Relaxed structures: amorphous SiO2/HfO2 with an oxide layer of 75% Sc and 25% Te

Each slab has the added oxide between SiO2 below and HfO2 above. Learned potentials melted, quenched and relaxed it. DFT then relaxed only its middle, for up to 12 steps.

A slab (Hf24O109Sc6Si24Te2), relaxed in r2SCAN:
165
Lattice="10.5 0 0 0 10.5 0 0 0 29" pbc="T T F"
O 8.124 0.929 5.278
O 7.974 6.078 5.422
O 9.106 3.44 5.479
O 7.489 8.835 5.495
O 5.513 0.102 5.592
O 0.269 1.223 5.55
Si 9.298 1.867 5.917
Si 7.098 10.354 5.94
O 2.879 0.58 6.091
O 4.642 2.486 6.183
Si 8.251 4.642 6.201
O 5.643 7.14 6.216
Si 7.268 7.373 6.176
O 6.774 4.021 6.401
O 4.247 4.987 6.438
O 1.047 9.253 6.355
Si 1.318 0.357 6.471
Si 4.408 0.924 6.475
O 2.831 7.26 6.535
Si 5.257 3.793 6.87
Si 4.265 6.544 6.858
Si 1.547 7.996 7.261
O 9.171 1.807 7.537
O 0.276 7.023 7.544
O 7.22 0.104 7.552
O 9.016 5.047 7.59
O 8.074 7.434 7.609
O 1.049 0.831 8.008
O 4.71 0.629 8.065
Si 9.333 6.546 8.164
O 5.75 8.758 8.368
O 5.366 3.629 8.482
O 4.401 6.579 8.48
Si 6.03 10.327 8.606
Si 10.263 1.562 8.689
O 2.059 8.61 8.669
O 2.837 3.448 9.042
O 0.26 2.986 9.287
Si 5.201 7.656 9.404
Si 4.365 3.567 9.734
O 9.148 6.362 9.757
O 9.777 0.694 9.951
O 6.613 7.226 10.08
O 9.041 8.787 10.058
O 6.141 0.157 10.162
Si 1.598 3.231 10.151
Si 2.404 8.427 10.216
O 4.028 8.286 10.382
Si 8.184 7.442 10.499
O 4.76 2.314 10.677
O 4.535 4.874 10.703
O 1.779 7.093 10.799
Si 9.969 9.862 10.819
O 1.36 9.704 10.894
O 1.457 4.535 11.094
O 1.758 1.921 11.155
Si 5.111 0.838 11.251
O 3.64 0.138 11.453
Si 2.136 0.513 11.89
Si 1.699 5.925 11.933
O 8.178 7.356 12.083
Si 4.677 5.33 12.266
O 9.669 9.9 12.344
O 5.677 6.563 12.502
O 5.869 0.659 12.613
O 3.152 5.755 12.73
O 0.587 6.32 12.969
O 5.271 4.102 13.13
Si 7.005 7.25 13.211
O 1.678 0.264 13.412
O 10.062 1.915 13.734
O 6.599 8.689 13.771
Te 8.309 2.726 13.95
O 3.494 2.31 14.088
Te 0.95 3.473 14.109
O 9.727 4.312 14.119
Sc 9.955 10.321 14.222
O 7.645 6.252 14.301
Si 4.857 3.108 14.383
Hf 6.234 0.019 14.452
O 8.183 0.776 14.613
O 6.05 2.082 14.71
Sc 10.284 6.625 14.806
O 9.232 8.585 15.059
O 1.354 4.98 15.314
Sc 2.923 0.845 15.37
O 4.808 6.916 15.416
O 1.464 7.715 15.351
O 4.593 10.146 15.5
O 7.896 3.62 15.585
Sc 6.319 5.66 15.632
Sc 2.936 6.32 15.6
O 1.116 2.391 15.682
O 4.843 4.106 15.663
O 6.871 7.212 16.916
Sc 5.071 8.393 16.931
O 10.046 7.03 16.951
Hf 8.484 8.513 17.012
O 6.778 9.817 16.989
O 2.336 10.219 16.954
O 3.329 2.155 17.085
O 3.079 4.872 17.331
O 3.154 7.572 17.265
Hf 1.298 8.469 17.286
O 10.132 9.723 17.3
O 10.154 4.408 17.381
Hf 1.494 3.481 17.483
Hf 8.308 3.462 17.541
O 6.533 4.754 17.48
O 6.662 2.21 17.737
O 9.309 1.863 17.806
Hf 4.91 3.343 17.785
Hf 6.427 0.473 18.73
Hf 3.04 0.678 18.699
O 1.331 1.902 18.732
Hf 10.197 0.505 18.843
Hf 10.145 5.947 18.762
O 5.022 7.167 18.799
Hf 3.192 6.181 18.87
Hf 6.756 6.223 18.859
O 1.299 7.153 18.884
O 8.478 7.3 18.896
O 4.749 9.823 18.951
O 4.725 1.813 19.146
O 1.377 4.639 19.275
O 4.731 4.639 19.324
O 8.355 4.663 19.271
O 1.413 9.833 19.291
O 8.289 10.122 19.261
O 3.081 0.558 20.917
O 6.582 0.558 20.919
O 10.082 0.551 20.92
O 3.082 5.809 20.922
O 6.581 5.81 20.924
O 10.085 5.801 20.924
O 3.083 3.283 21.118
O 6.586 3.284 21.112
O 10.084 3.275 21.115
O 3.083 8.531 21.119
O 6.582 8.532 21.117
O 10.082 8.525 21.105
Hf 1.332 4.396 21.407
Hf 4.834 4.401 21.403
Hf 8.336 4.398 21.406
Hf 1.331 9.645 21.398
Hf 4.832 9.648 21.404
Hf 8.333 9.647 21.4
Hf 3.081 1.81 22.503
Hf 6.583 1.814 22.501
Hf 10.082 1.807 22.505
Hf 3.082 7.06 22.508
Hf 6.582 7.064 22.509
Hf 10.082 7.062 22.504
O 1.331 0.515 22.871
O 4.829 0.52 22.874
O 8.331 0.517 22.872
O 1.33 2.957 22.935
O 4.835 2.96 22.927
O 8.333 2.959 22.932
O 1.335 5.768 22.878
O 4.83 5.769 22.877
O 8.333 5.769 22.877
O 1.327 8.21 22.93
O 4.833 8.211 22.936
O 8.336 8.212 22.928

A slab (Hf24O109Sc6Si24Te2), relaxed in r2SCAN:
165
Lattice="10.5 0 0 0 10.5 0 0 0 29" pbc="T T F"
O 4.651 5.591 5.228
O 7.371 4.934 5.256
O 6.246 7.569 5.442
O 1.428 1.684 5.503
O 9.384 2.866 5.497
O 2.756 3.813 5.464
Si 6.162 5.963 5.745
O 9.777 0.232 5.767
O 4.251 1.66 5.93
Si 3.29 5.213 6.046
Si 10.389 1.69 6.071
O 6.855 2.518 6.107
Si 8.045 3.649 6.084
O 2.093 6.323 6.059
O 6.211 10.37 6.068
Si 2.782 2.344 6.152
O 8.3 8.687 6.216
O 0.492 8.458 6.406
Si 6.706 8.83 6.388
Si 5.757 1.38 6.543
Si 9.676 9.382 6.651
Si 1.117 7.121 7.097
O 6.214 5.723 7.35
O 8.59 4.231 7.524
O 3.717 4.89 7.576
O 10.267 6.33 7.583
O 10.495 1.789 7.703
O 2.528 2.356 7.77
O 6.161 8.542 7.885
O 5.701 1.542 8.156
O 9.468 9.701 8.222
Si 9.78 4.975 8.349
O 0.676 4.146 8.388
Si 5.046 5.304 8.382
O 2.06 7.514 8.368
Si 1.121 2.605 8.544
O 5.55 3.997 9.206
O 4.95 6.619 9.326
Si 6.035 7.856 9.342
Si 5.611 2.398 9.502
O 0.962 9.632 9.625
O 9.218 5.623 9.739
Si 9.863 9.963 9.728
Si 1.631 8.15 9.802
O 1.196 2.122 10.091
O 5.339 9.09 10.128
O 7.332 7.328 10.216
O 6.913 1.902 10.298
O 9.218 0.791 10.385
O 4.35 1.976 10.385
Si 9.156 7.056 10.585
O 0.542 7.235 10.628
O 9.249 8.774 10.655
O 2.842 8.437 10.832
Si 7.916 1.196 11.319
Si 4.279 9.028 11.332
Si 1.288 1.692 11.698
O 0.942 0.155 12.03
Si 4.21 1.628 11.977
O 4.194 10.472 12.044
O 8.923 6.818 12.184
O 2.717 2.12 12.299
O 8.238 2.51 12.272
O 7.511 0.033 12.351
O 4.862 7.936 12.378
Sc 0.369 8.799 12.363
Sc 6.834 7.164 12.468
O 0.298 2.673 12.551
O 6.386 5.389 12.678
O 5.324 2.344 12.878
Si 9.45 2.584 13.406
Sc 6.708 3.693 13.403
Te 10.409 5.647 13.724
O 0.995 7.444 13.835
O 9.645 9.203 13.779
O 9.067 4.067 13.971
O 6.532 8.53 14.224
O 9.189 1.389 14.424
Hf 7.992 10.173 14.35
Te 4.609 8.735 14.463
O 9.313 6.5 15.03
O 4.136 7.041 15.023
O 3.378 0.974 15.096
O 1.06 4.876 15.151
O 6.811 0.982 15.403
O 6.755 4.231 15.405
Hf 0.043 8.466 15.56
O 1.143 10.095 15.741
O 4.073 4.507 15.844
Hf 2.599 5.975 15.876
Si 2.117 0.827 16.095
O 8.634 9.12 16.138
Sc 4.983 1.028 16.206
O 1.35 2.224 16.31
O 4.888 9.357 16.296
Si 5.496 4.247 16.473
O 1.403 7.4 16.517
Sc 8.252 5.51 16.56
O 9.111 3.473 16.659
Hf 7.787 2.061 16.961
O 5.683 2.753 17.148
Hf 0.563 3.799 17.235
O 6.045 5.335 17.543
O 2.965 0.527 17.573
O 9.017 0.631 17.615
O 2.236 5.071 17.682
O 9.933 5.519 17.675
O 7.861 7.042 17.909
O 6.051 0.396 17.976
Hf 8.018 9.223 18.163
Hf 4.49 9.412 18.337
O 3.359 7.806 18.562
O 0.685 2.695 18.917
O 9.671 8.478 18.919
O 7.766 2.497 18.957
O 6.112 8.411 18.974
Hf 2.645 6.185 19.344
Hf 6.191 6.412 19.259
Hf 9.52 6.569 19.328
Hf 2.48 1.515 19.418
O 4.015 2.693 19.406
Hf 9.543 1.312 19.464
Sc 5.797 1.827 19.458
O 4.138 0.119 19.896
O 0.786 0.314 19.919
O 4.417 5.514 19.877
O 7.83 5.533 19.943
O 0.783 5.694 19.936
O 8.027 10.455 19.906
O 2.554 1.397 21.548
O 6.048 1.396 21.542
O 9.557 1.399 21.54
O 2.554 6.646 21.544
O 6.051 6.647 21.544
O 9.555 6.65 21.541
O 2.552 4.124 21.738
O 6.049 4.125 21.733
O 9.551 4.127 21.734
O 2.554 9.373 21.736
O 6.05 9.375 21.74
O 9.554 9.379 21.736
Hf 0.801 5.244 22.027
Hf 4.301 5.244 22.029
Hf 7.801 5.244 22.027
Hf 0.805 10.495 22.029
Hf 4.302 10.493 22.033
Hf 7.802 10.492 22.027
Hf 2.551 2.659 23.129
Hf 6.05 2.658 23.123
Hf 9.552 2.658 23.122
Hf 2.552 7.909 23.127
Hf 6.052 7.908 23.128
Hf 9.553 7.911 23.124
O 0.802 1.369 23.499
O 4.303 1.37 23.502
O 7.803 1.369 23.493
O 7.799 3.808 23.549
O 0.802 6.621 23.496
O 4.301 6.619 23.499
O 7.803 6.619 23.496
O 0.799 3.81 23.553
O 4.302 3.811 23.555
O 0.802 9.062 23.553
O 4.301 9.06 23.56
O 7.802 9.06 23.553

A slab (Hf24O109Sc6Si24Te2), relaxed in r2SCAN:
165
Lattice="10.5 0 0 0 10.5 0 0 0 29" pbc="T T F"
O 0.847 8.879 5.094
O 0.932 1.259 5.31
O 0.265 6.257 5.421
O 2.784 7.264 5.436
Si 1.23 7.497 5.864
Si 0.783 10.255 5.945
O 1.045 3.868 6.015
O 5.348 8.243 6.046
O 8.918 4.305 6.083
O 4.71 5.647 6.174
Si 10.377 4.962 6.328
Si 4.135 7.156 6.293
Si 1.398 2.364 6.439
O 9.794 10.191 6.541
O 8.168 1.87 6.665
O 2.973 2.084 6.74
O 4.761 0.127 6.83
O 6.418 3.913 6.861
Si 7.937 3.423 7.038
O 7.31 9.97 7.046
O 2.071 10.156 6.963
Si 5.804 9.42 7.114
Si 8.584 0.428 7.288
Si 3.33 0.616 7.37
Si 5.347 4.935 7.49
O 1.03 7.616 7.494
O 0.608 2.029 7.82
O 10.328 5.417 7.89
O 3.703 7.353 7.852
O 4.253 4.157 8.399
O 5.888 6.121 8.512
O 8.192 3.64 8.611
O 5.713 8.797 8.618
Si 0.256 6.779 8.659
O 9.165 0.664 8.81
Si 4.938 7.411 8.909
O 3.46 0.611 8.977
O 9.34 7.491 9.046
Si 10.497 1.492 9.222
Si 3.938 3.811 9.957
O 1.049 6.367 10.021
O 1.11 0.682 10.064
O 2.673 2.823 10.119
Si 8.806 3.704 10.112
O 10.059 2.702 10.184
Si 2.655 1.178 10.262
O 4.379 7.536 10.397
O 8.315 9.32 10.431
O 6.601 0.863 10.507
O 5.229 3.029 10.483
Si 8.706 7.771 10.502
O 9.329 5.136 10.603
O 3.78 5.084 10.944
O 7.293 7.102 11.031
O 7.693 3.229 11.209
Si 6.385 2.293 11.252
Si 0.06 5.983 11.301
Si 7.393 10.238 11.326
O 3.323 0.683 11.628
Si 3.959 6.543 11.594
O 9.823 7.416 11.622
O 6.279 9.307 12.164
O 8.393 0.511 12.321
Si 6.571 7.662 12.373
O 2.769 7.031 12.514
O 0.598 5.252 12.588
O 5.267 6.731 12.659
O 5.974 1.88 12.79
Sc 4.338 0.25 13.21
O 0.271 1.152 13.326
Si 9.279 0.587 13.646
O 7.629 7.619 13.612
O 4.046 9.028 14.121
O 1.87 3.032 14.275
O 9.413 9.637 14.336
Si 1.37 1.461 14.476
Sc 0.78 5.14 14.512
Hf 3.22 7.213 14.48
O 2.756 0.673 14.597
O 8.43 1.643 14.607
O 3.081 5.203 14.607
O 4.944 3.559 14.679
Hf 6.385 2.254 14.754
O 5.372 0.704 15.156
O 1.371 7.087 15.189
Te 7.961 8.598 15.241
O 9.545 4.445 15.272
Te 3.249 3.632 15.598
O 9.321 7.452 15.845
O 0.494 1.339 15.865
O 6.768 7.115 16.004
Sc 3.786 9.793 16.031
Sc 9.202 2.662 16.219
O 7.228 3.729 16.309
Sc 8.281 5.691 16.292
O 4.017 7.68 16.328
O 1.504 4.353 16.423
O 1.925 9.482 16.864
Sc 0.836 7.777 17.014
O 5.126 9.604 17.484
O 7.99 1.489 17.592
Hf 0.819 0.476 17.741
O 4.65 5.41 17.665
Hf 5.599 7.575 17.683
O 9.732 5.59 17.784
O 10.12 9.273 17.811
O 5.247 2.228 17.911
O 10.351 2.548 17.953
Hf 6.136 4.074 18.084
O 7.149 5.973 18.235
Hf 0.898 4.45 18.287
Hf 6.337 0.395 18.425
O 2.489 1.209 18.394
O 7.26 8.87 18.425
O 1.841 6.34 18.482
O 2.498 3.871 19.308
Hf 8.91 2.132 19.422
Hf 3.807 2.203 19.43
O 7.653 3.746 19.377
Hf 3.582 5.717 19.386
Hf 8.925 9.287 19.43
Hf 8.696 5.635 19.509
O 4.854 7.265 19.622
O 10.302 0.503 19.734
O 7.73 0.496 19.894
O 5.004 0.635 19.922
O 4.954 4.035 19.879
O 10.114 4.105 19.947
O 9.631 7.433 19.894
O 3.703 2.24 21.554
O 8.95 2.238 21.55
O 3.698 5.732 21.556
O 8.947 5.732 21.558
O 3.701 9.231 21.557
O 8.949 9.229 21.556
O 6.227 2.233 21.746
O 0.976 2.235 21.751
O 0.973 5.733 21.759
O 6.224 5.732 21.753
O 0.975 9.231 21.754
O 6.225 9.232 21.751
Hf 5.113 0.483 22.04
Hf 10.364 0.483 22.038
Hf 5.11 3.982 22.039
Hf 10.36 3.983 22.043
Hf 5.11 7.481 22.04
Hf 10.361 7.482 22.046
Hf 2.448 2.234 23.138
Hf 7.697 2.234 23.135
Hf 2.446 5.731 23.143
Hf 7.695 5.731 23.141
Hf 2.446 9.231 23.141
Hf 7.695 9.231 23.139
O 3.741 0.485 23.51
O 8.989 0.485 23.505
O 3.739 3.982 23.512
O 8.989 3.982 23.515
O 3.738 7.482 23.511
O 8.988 7.483 23.516
O 1.3 0.484 23.564
O 6.55 0.485 23.564
O 1.298 3.981 23.57
O 6.548 3.981 23.564
O 1.298 7.485 23.574
O 6.547 7.483 23.567
